Relaxed surfaces of Fe5Ni (Cmmm)

Miller indices refer to the conventional cell with roughly a = 2.9 Å, b = 12.0 Å, c = 4.0 Å. A slab's termination, or an adsorbate's site, needn't be the most stable one. Unless it was free, the lattice is the bulk crystal's, which may come from another functional.

A (131) slab (30 Fe and 6 Ni atoms, net moment 89.6 μB), relaxed in r2SCAN:
36
Lattice="4.9352 0 0 -2.427 6.9906 0 0 0 24.2526" pbc="T T F"
Fe 1.626 1.17 7.054
Fe 0.016 3.431 7.081
Fe 2.455 3.518 7.098
Fe -1.635 5.829 7.092
Fe 0.813 5.829 7.061
Ni 4.088 1.134 7.217
Fe 0.818 2.32 9.103
Fe 3.27 2.318 9.093
Fe -0.82 4.643 9.075
Fe 1.64 4.659 9.09
Ni 0.002 6.971 9.098
Fe 2.485 6.972 9.095
Fe 1.624 1.152 11.12
Fe 4.089 1.154 11.119
Fe -0.01 3.489 11.116
Fe 2.457 3.491 11.123
Ni -1.636 5.814 11.109
Fe 0.827 5.813 11.12
Fe 0.803 2.326 13.133
Fe 3.273 2.324 13.133
Fe -0.827 4.656 13.132
Ni 1.636 4.654 13.144
Fe 0.01 6.98 13.137
Fe 2.478 6.977 13.13
Fe 1.61 1.159 15.15
Fe 4.092 1.16 15.159
Ni -0.002 3.498 15.155
Fe 2.45 3.497 15.157
Fe -1.64 5.81 15.163
Fe 0.82 5.826 15.177
Ni 3.274 2.344 17.036
Fe 2.411 0.048 17.172
Fe 0.801 2.308 17.199
Fe -0.813 4.64 17.192
Fe 1.635 4.64 17.16
Fe 2.48 6.951 17.154

A (010) slab (10 Fe and 2 Ni atoms, net moment 29.5 μB), relaxed in r2SCAN with the first 4 atoms held:
12
Lattice="2.8727 0 0 0 4.013 0 0 0 24.228" pbc="T T F"
Fe 0 0 11.103
Fe 1.436 2.006 11.109
Fe 1.436 0 13.119
Ni 0 2.006 13.119
Fe 0 0 7.012
Ni 1.436 2.006 7.164
Fe 1.436 0 9.078
Fe 0 2.006 9.067
Fe 0 0 15.118
Fe 1.436 2.006 15.147
Fe 1.436 0 17.104
Fe 0 2.006 17.146

A (001) slab (15 Fe and 3 Ni atoms, net moment 44.6 μB), relaxed in r2SCAN with the first 6 atoms held:
18
Lattice="2.8727 0 0 -1.4363 6.0491 0 0 0 24.1725" pbc="T T F"
Ni 1.436 0 11.083
Fe 0 2.01 11.083
Fe 1.436 4.039 11.083
Fe 0 0 13.089
Fe 1.436 2.016 13.089
Fe 0 4.033 13.089
Fe 0 1.989 7.049
Fe 1.436 4.06 7.049
Ni 1.436 0 7.182
Fe 0 0 9.067
Fe 1.436 2.026 9.063
Fe 0 4.023 9.063
Ni 1.436 0 15.1
Fe 0 2.01 15.105
Fe 1.436 4.039 15.105
Fe 0 0 17.092
Fe 1.436 2.02 17.087
Fe 0 4.03 17.087

A (133) slab (45 Fe and 9 Ni atoms, net moment 135.4 μB), relaxed in r2SCAN:
54
Lattice="7.4269 0 0 2.4268 8.0854 0 0 0 23.4338" pbc="T T F"
Fe 3.142 0.003 7.089
Fe 3.169 4.035 7.128
Fe 8.111 4.037 7.132
Fe 8.098 8.084 7.107
Fe 5.638 3.917 7.277
Ni 3.129 8.054 7.255
Fe 4.119 6.069 8.133
Ni 6.69 1.909 8.174
Fe 1.681 1.996 8.159
Fe 4.182 1.991 8.179
Fe 6.6 6.074 8.154
Fe 9.067 6.051 8.191
Fe 2.49 0.005 9.39
Fe 2.422 4.046 9.393
Fe 7.357 4.022 9.375
Fe 2.429 8.058 9.419
Fe 7.391 8.078 9.375
Ni 4.836 4.138 9.458
Fe 0.813 2.029 10.544
Fe 3.293 2.033 10.544
Fe 5.766 2.057 10.494
Ni 3.247 6.073 10.573
Fe 5.727 6.086 10.559
Fe 8.203 6.063 10.561
Fe 1.637 0.012 11.721
Fe 4.123 0.027 11.712
Ni 6.594 0.02 11.717
Fe 1.617 4.057 11.723
Fe 4.094 4.062 11.717
Fe 6.57 4.068 11.711
Fe 2.46 2.039 12.875
Ni 4.94 2.052 12.861
Fe 7.411 2.062 12.873
Fe 2.421 6.068 12.94
Fe 4.894 6.092 12.89
Fe 7.374 6.096 12.889
Fe 3.27 0.035 14.043
Fe 5.758 0.066 14.015
Ni 3.351 3.987 13.976
Fe 5.765 4.079 14.041
Fe 0.796 0.047 14.059
Fe 8.257 4.103 14.059
Fe 6.547 2.074 15.243
Fe 1.587 2.051 15.28
Fe 4.068 2.056 15.301
Fe 4.005 6.134 15.255
Fe 6.506 6.129 15.275
Ni 8.924 6.216 15.26
Ni 5.058 0.071 16.178
Fe 2.549 4.208 16.157
Fe 0.089 0.04 16.327
Fe 2.618 0.037 16.345
Fe 5.018 4.09 16.306
Fe 7.503 4.088 16.301

A (171) slab (40 Fe and 8 Ni atoms, net moment 119.6 μB), relaxed in r2SCAN:
48
Lattice="4.9352 0 0 0.9172 10.1701 0 0 0 24.8017" pbc="T T F"
Fe 0.719 7.772 7.157
Fe 3.192 7.802 7.166
Fe 3.234 3.729 7.599
Ni 0.769 3.752 7.727
Fe 1.702 9.888 8.02
Fe 4.168 9.911 8.005
Fe 1.726 5.852 8.392
Fe 4.186 5.89 8.432
Fe 1.695 1.877 8.849
Ni 4.144 1.862 8.898
Fe 2.514 8.018 9.412
Fe 4.984 8.035 9.405
Fe 2.501 4.016 9.858
Fe 4.949 4.007 9.862
Fe 0.005 0.003 10.309
Ni 2.471 0.013 10.3
Fe 0.87 6.149 10.778
Fe 3.339 6.153 10.79
Fe 0.838 2.139 11.241
Fe 3.306 2.133 11.227
Ni 1.689 8.284 11.717
Fe 4.158 8.297 11.716
Fe 1.665 4.275 12.178
Fe 4.134 4.279 12.185
Fe 1.638 0.258 12.617
Fe 4.107 0.262 12.623
Fe 2.53 6.41 13.086
Ni 4.999 6.422 13.084
Fe 2.466 2.404 13.575
Fe 4.933 2.398 13.561
Fe 0.883 8.558 14.023
Fe 3.349 8.553 14.011
Fe 0.831 4.534 14.493
Ni 3.3 4.523 14.502
Fe 0.823 0.529 14.94
Fe 3.27 0.521 14.943
Fe 1.705 6.672 15.397
Fe 4.175 6.689 15.39
Ni 1.627 2.675 15.904
Fe 4.076 2.66 15.953
Fe 2.503 8.817 16.37
Fe 4.963 8.855 16.409
Fe 2.52 4.796 16.797
Fe 4.987 4.819 16.781
Ni 5.002 0.785 17.075
Fe 2.538 0.808 17.203
Fe 1.034 6.935 17.645
Fe 3.496 6.905 17.636

A (121) slab (50 Fe and 10 Ni atoms, net moment 149.6 μB), relaxed in r2SCAN:
60
Lattice="4.9352 0 0 -1.591 12.9688 0 0 0 24.6766" pbc="T T F"
Fe 0.96 9.098 7.168
Fe 3.407 9.207 7.188
Fe 2.504 6.905 7.45
Ni 0.015 6.88 7.612
Fe 1.656 4.608 7.839
Fe 4.102 4.603 7.794
Fe 0.796 2.339 8.178
Fe 3.295 2.257 8.168
Fe 4.895 -0.001 8.458
Ni 2.441 0.009 8.638
Fe -0.043 10.707 8.793
Fe 2.414 10.681 8.868
Fe -0.804 8.368 9.279
Fe 1.67 8.358 9.284
Fe 0.837 6.042 9.643
Ni 3.291 6.046 9.642
Fe 2.463 3.741 9.971
Fe -0.011 3.76 9.98
Fe 1.609 1.446 10.325
Fe 4.093 1.451 10.335
Ni -0.85 12.113 10.684
Fe 1.63 12.12 10.695
Fe 0.804 9.834 11.051
Fe 3.276 9.834 11.07
Fe 0.007 7.513 11.452
Fe 2.479 7.513 11.452
Ni 1.652 5.207 11.803
Fe 4.115 5.208 11.815
Fe 0.803 2.922 12.168
Fe 3.275 2.915 12.159
Fe -0.048 0.618 12.508
Fe 2.415 0.624 12.517
Fe -0.016 11.3 12.862
Ni 2.447 11.301 12.874
Fe -0.843 8.995 13.225
Fe 1.62 8.995 13.225
Fe 0.823 6.674 13.606
Fe 3.295 6.674 13.626
Ni 0.014 4.395 13.993
Fe 2.469 4.388 13.982
Fe 1.597 2.089 14.342
Fe 4.081 2.093 14.351
Fe -0.825 12.748 14.697
Fe 1.636 12.767 14.706
Ni 0.808 10.462 15.035
Fe 3.262 10.466 15.034
Fe -0.032 8.14 15.397
Fe 2.429 8.15 15.393
Fe 1.686 5.827 15.809
Fe 4.143 5.801 15.884
Ni 3.249 3.53 16.038
Fe 0.795 3.541 16.219
Fe -0.041 1.2 16.498
Fe 2.395 1.282 16.509
Fe 2.444 11.9 16.837
Fe -0.003 11.905 16.882
Ni -0.851 9.629 17.064
Fe 1.595 9.604 17.226
Fe 0.692 7.301 17.489
Fe 3.139 7.41 17.508

A (172) slab (45 Fe and 9 Ni atoms, net moment 135.5 μB), relaxed in r2SCAN with the first 20 atoms held:
54
Lattice="7.0081 0 0 1.2347 8.351 0 0 0 24.6696" pbc="T T F"
Fe 2.412 4.536 10.45
Fe 1.263 7.126 10.645
Fe 5.888 1.375 10.848
Ni 4.739 3.969 11.046
Fe 3.59 6.564 11.244
Fe 1.206 0.812 11.448
Fe 7.065 3.402 11.642
Fe 5.916 5.992 11.836
Fe 3.533 0.241 12.039
Ni 2.384 2.835 12.238
Fe 1.235 5.43 12.436
Fe 7.094 8.029 12.639
Fe 4.71 2.268 12.833
Fe 3.561 4.858 13.028
Fe 2.412 7.458 13.231
Ni 7.037 1.701 13.429
Fe 5.888 4.296 13.628
Fe 4.739 6.895 13.831
Fe 2.355 1.134 14.025
Fe 1.206 3.724 14.219
Fe 6.904 2.228 7.17
Fe 5.794 4.742 7.367
Ni 4.837 7.357 7.616
Fe 2.322 1.58 7.702
Fe 1.201 4.191 7.854
Fe 7.12 6.811 8.015
Fe 4.721 1.045 8.205
Fe 3.571 3.64 8.412
Ni 2.375 6.183 8.725
Fe 7.069 0.478 8.851
Fe 5.879 3.081 9.085
Fe 4.718 5.665 9.255
Fe 3.601 8.238 9.435
Fe 1.232 2.516 9.646
Ni 7.077 5.108 9.845
Fe 5.959 7.705 10.045
Fe 3.562 1.935 10.241
Fe 7.058 6.315 14.426
Ni 4.688 0.556 14.638
Fe 3.54 3.14 14.824
Fe 2.397 5.765 15.022
Fe 0.035 0 15.207
Fe 5.891 2.584 15.415
Fe 4.732 5.187 15.612
Ni 3.617 7.828 15.797
Fe 1.193 2.018 16.052
Fe 7.065 4.622 16.284
Fe 5.918 7.202 16.47
Fe 3.57 1.467 16.644
Fe 2.431 4.033 16.795
Ni 1.236 6.668 16.868
Fe 5.982 0.894 17.126
Fe 4.789 3.507 17.316
Fe 3.543 6.115 17.443

A (151) slab (35 Fe and 7 Ni atoms, net moment 104.7 μB), relaxed in r2SCAN with the first 14 atoms held:
42
Lattice="4.9352 0 0 -0.7549 8.4079 0 0 0 25.3479" pbc="T T F"
Fe 1.672 7.425 10.991
Fe 4.14 7.421 10.987
Fe 0.795 1.283 11.556
Fe 3.263 1.279 11.552
Ni 1.632 3.541 12.112
Fe 4.099 3.541 12.112
Fe 0 5.802 12.672
Fe 2.468 5.798 12.668
Fe 0.836 8.065 13.232
Fe 3.304 8.069 13.236
Ni -0.041 1.918 13.792
Fe 2.427 1.918 13.792
Fe 0.795 4.176 14.348
Fe 3.263 4.18 14.352
Fe 4.057 8.368 7.155
Ni 2.353 0.011 7.275
Fe 3.268 2.208 7.635
Fe 0.76 2.262 7.651
Fe 1.654 4.501 8.19
Fe 4.103 4.526 8.168
Fe 2.526 6.749 8.694
Ni 0.042 6.753 8.747
Fe 1.597 0.631 9.322
Fe 4.084 0.628 9.325
Fe -0.011 2.914 9.863
Fe 2.459 2.903 9.859
Fe 0.848 5.163 10.415
Ni 3.313 5.167 10.415
Fe 1.639 6.439 14.922
Fe 4.095 6.434 14.92
Fe 0.767 0.296 15.473
Ni 3.248 0.294 15.484
Fe 1.619 2.559 16.021
Fe 4.087 2.579 16.023
Fe 2.397 4.838 16.611
Fe -0.063 4.892 16.68
Ni 0.827 7.146 17.046
Fe 3.286 7.063 17.211
Fe 2.448 0.947 17.705
Fe -0.032 0.959 17.668
Fe 0.926 3.158 18.197
Fe 3.392 3.211 18.198

A (241) slab (45 Fe and 9 Ni atoms, net moment 134.7 μB), relaxed in r2SCAN with the first 20 atoms held:
54
Lattice="7.3999 0 0 -3.605 7.6333 0 0 0 25.0477" pbc="T T F"
Fe 2.176 3.138 10.57
Fe 4.908 3.889 10.774
Fe 0.249 4.636 10.982
Ni 2.986 5.385 11.188
Fe -1.678 6.135 11.393
Fe 1.064 6.881 11.602
Fe 0 0 11.805
Fe 2.731 0.752 12.008
Fe 5.473 1.498 12.217
Ni 0.809 2.248 12.422
Fe 3.545 2.997 12.628
Fe -1.113 3.744 12.836
Fe 1.619 4.496 13.04
Fe 4.35 5.248 13.243
Fe -0.308 5.994 13.451
Ni 2.428 6.744 13.657
Fe -2.236 7.493 13.862
Fe 4.111 0.606 14.071
Fe -0.558 1.358 14.274
Fe 2.174 2.11 14.477
Fe 0.239 5.702 7.186
Fe 3.099 6.246 7.397
Fe 4.748 0.255 7.719
Ni -1.642 7.184 7.658
Fe 0.013 0.997 7.882
Fe 2.769 1.781 8.087
Fe 5.438 2.547 8.274
Fe 0.773 3.309 8.475
Ni 3.514 3.997 8.784
Fe -1.15 4.787 8.918
Fe 1.61 5.518 9.125
Fe 4.353 6.271 9.355
Fe -0.308 7.026 9.553
Fe 6.048 0.14 9.75
Ni 1.358 0.919 9.957
Fe 4.111 1.64 10.151
Fe -0.564 2.399 10.338
Fe 4.909 2.848 14.697
Ni 0.247 3.581 14.904
Fe 2.975 4.348 15.099
Fe -1.685 5.089 15.289
Fe 1.073 5.842 15.5
Fe 3.8 6.623 15.704
Fe -0.872 7.359 15.89
Ni 5.483 0.48 16.119
Fe 0.819 1.209 16.368
Fe 3.529 1.965 16.577
Fe -1.154 2.703 16.782
Fe 1.587 3.481 16.983
Fe 4.306 4.238 17.12
Ni -0.338 4.977 17.216
Fe 2.44 5.767 17.487
Fe -2.256 6.482 17.65
Fe 0.449 7.178 17.801

A (041) slab (50 Fe and 10 Ni atoms, net moment 150.6 μB), relaxed in r2SCAN:
60
Lattice="2.8727 0 0 0 20.1006 0 0 0 26.2168" pbc="T T F"
Fe 0 0.062 7.189
Fe 1.436 7.105 7.547
Fe 0 17.285 7.504
Fe 1.436 4.274 7.907
Fe 0 14.403 7.909
Ni 1.436 1.643 8.27
Ni 0 11.59 8.382
Fe 0 8.844 8.634
Fe 1.436 18.885 8.635
Fe 1.436 16.034 9.037
Fe 0 5.983 9.074
Fe 1.436 13.201 9.442
Fe 0 3.215 9.51
Fe 0 0.428 9.862
Fe 1.436 10.417 9.886
Fe 1.436 7.617 10.285
Fe 0 17.655 10.269
Ni 1.436 4.824 10.725
Ni 0 14.838 10.678
Fe 1.436 1.998 11.117
Fe 0 12.017 11.126
Fe 0 9.216 11.514
Fe 1.436 19.273 11.473
Fe 0 6.427 11.911
Fe 1.436 16.448 11.872
Fe 0 3.607 12.307
Fe 1.436 13.639 12.285
Fe 0 0.761 12.699
Fe 1.436 10.818 12.73
Ni 1.436 8.017 13.133
Ni 0 18.057 13.083
Fe 1.436 5.212 13.518
Fe 0 15.255 13.487
Fe 1.436 2.366 13.91
Fe 0 12.435 13.932
Fe 0 9.626 14.345
Fe 1.436 19.647 14.306
Fe 0 6.801 14.743
Fe 1.436 16.857 14.703
Fe 0 3.975 15.1
Fe 1.436 14.057 15.09
Ni 0 1.15 15.491
Ni 1.436 11.236 15.539
Fe 1.436 8.419 15.947
Fe 0 18.457 15.932
Fe 0 15.657 16.331
Fe 1.436 5.546 16.355
Fe 1.436 2.758 16.707
Fe 0 12.873 16.775
Fe 1.436 20.091 17.143
Fe 0 10.04 17.179
Fe 0 7.189 17.581
Fe 1.436 17.229 17.582
Ni 1.436 14.484 17.835
Ni 0 4.331 17.947
Fe 0 1.699 18.309
Fe 1.436 11.671 18.308
Fe 1.436 8.789 18.713
Fe 0 18.969 18.67
Fe 1.436 5.911 19.028

A (221) slab (40 Fe and 8 Ni atoms, net moment 120.4 μB), relaxed in r2SCAN with the first 18 atoms held:
48
Lattice="6.2173 0 0 -0.6637 8.4987 0 0 0 24.478" pbc="T T F"
Fe 5.554 4.709 10.369
Fe 3.598 2.661 10.591
Fe 1.63 0.613 10.809
Ni 5.222 7.063 11.029
Fe 3.26 5.015 11.249
Fe 1.292 2.967 11.468
Fe 5.554 0.919 11.689
Fe 2.934 7.37 11.91
Fe 0.966 5.322 12.129
Ni 5.222 3.274 12.349
Fe 3.26 1.226 12.569
Fe 0.628 7.676 12.788
Fe 4.89 5.628 13.009
Fe 2.934 3.581 13.23
Fe 0.966 1.532 13.449
Ni 4.558 7.983 13.669
Fe 2.597 5.935 13.889
Fe 0.628 3.886 14.107
Ni 0.331 1.319 7.191
Fe 4.091 7.747 7.373
Fe 1.984 5.84 7.624
Fe 0.031 3.69 7.781
Fe 4.308 1.686 7.944
Fe 1.676 8.232 8.109
Ni -0.3 6.072 8.425
Fe 3.907 4.077 8.568
Fe 1.981 2.074 8.78
Fe -0.633 8.491 9.049
Fe 3.608 6.431 9.265
Fe 1.639 4.398 9.5
Ni 5.875 2.386 9.771
Fe 3.935 0.306 9.917
Fe 1.293 6.772 10.128
Fe 4.905 1.817 14.33
Fe 2.273 8.274 14.553
Fe 0.277 6.24 14.776
Ni 4.558 4.176 14.946
Fe 2.6 2.152 15.189
Fe 0.617 0.123 15.416
Fe 4.184 6.478 15.709
Fe 2.259 4.503 15.93
Fe 0.331 2.481 16.118
Ni 4.521 0.393 16.267
Fe 1.865 6.856 16.536
Fe -0.102 4.891 16.719
Fe 4.231 2.767 16.841
Fe 2.251 0.735 17.073
Fe -0.428 7.364 17.32

A (101) slab (45 Fe and 9 Ni atoms, net moment 135.6 μB), relaxed in r2SCAN:
54
Lattice="4.9352 0 0 0 12.0982 0 0 0 23.4835" pbc="T T F"
Fe 0.14 0 7.097
Fe 0.091 4.004 7.147
Fe 2.588 4.069 7.145
Fe 2.588 8.029 7.145
Fe 0.091 8.094 7.147
Ni 2.628 0 7.238
Fe 1.595 2.017 8.15
Fe 1.595 10.081 8.15
Fe 4.065 2.013 8.198
Fe 4.065 6.049 8.179
Fe 4.065 10.085 8.198
Ni 1.599 6.049 8.28
Ni 0.737 0 9.427
Fe 3.235 0 9.416
Fe 0.796 4.028 9.406
Fe 3.265 4.03 9.409
Fe 0.796 8.07 9.406
Fe 3.265 8.068 9.409
Fe 2.419 2.014 10.567
Fe 4.89 2.01 10.575
Fe 2.42 6.049 10.573
Ni 4.887 6.049 10.583
Fe 2.419 10.084 10.567
Fe 4.89 10.088 10.575
Fe 1.591 0 11.742
Ni 4.059 0 11.742
Fe 1.591 4.023 11.742
Fe 4.059 4.032 11.742
Fe 1.591 8.075 11.742
Fe 4.059 8.066 11.742
Fe 0.763 2.014 12.917
Fe 3.227 2.01 12.908
Fe 0.762 6.049 12.91
Ni 3.23 6.049 12.901
Fe 0.763 10.084 12.917
Fe 3.227 10.088 12.908
Ni 2.445 0 14.056
Fe 4.882 0 14.067
Fe 2.386 4.028 14.078
Fe 4.852 4.03 14.075
Fe 2.386 8.07 14.078
Fe 4.852 8.068 14.075
Ni 1.583 6.049 15.204
Fe 1.587 2.017 15.334
Fe 4.052 2.013 15.285
Fe 4.052 6.049 15.304
Fe 1.587 10.081 15.334
Fe 4.052 10.085 15.285
Ni 0.554 0 16.246
Fe 3.091 4.004 16.336
Fe 0.594 4.069 16.338
Fe 0.594 8.029 16.338
Fe 3.091 8.094 16.336
Fe 3.042 0 16.386
